Relaxed surfaces of Ni3Pt2Ga8In2 (R-3m)

Miller indices refer to the conventional cell with roughly a = 4.1 Å, c = 51.5 Å. A slab's termination, or an adsorbate's site, needn't be the most stable one. Unless it was free, the lattice is the bulk crystal's, which may come from another functional.

A (0001) slab (8 Ga, 2 In, 3 Ni and 2 Pt atoms), relaxed in r2SCAN:
15
Lattice="4.0761 0 0 -2.0381 3.53 0 0 0 30.029" pbc="T T F"
In 0 0 7.086
Pt 2.038 1.177 8.457
Ga 0 2.353 9.458
Ga 2.038 1.177 11.069
Ni 0 2.353 11.831
Ga 0 0 12.569
Ga 0 2.353 14.247
Ni 0 0 15.014
Ga 2.038 1.177 15.782
Ga 0 0 17.46
Ni 2.038 1.177 18.198
Ga 0 2.353 18.96
Ga 2.038 1.177 20.571
Pt 0 2.353 21.572
In 0 0 22.943
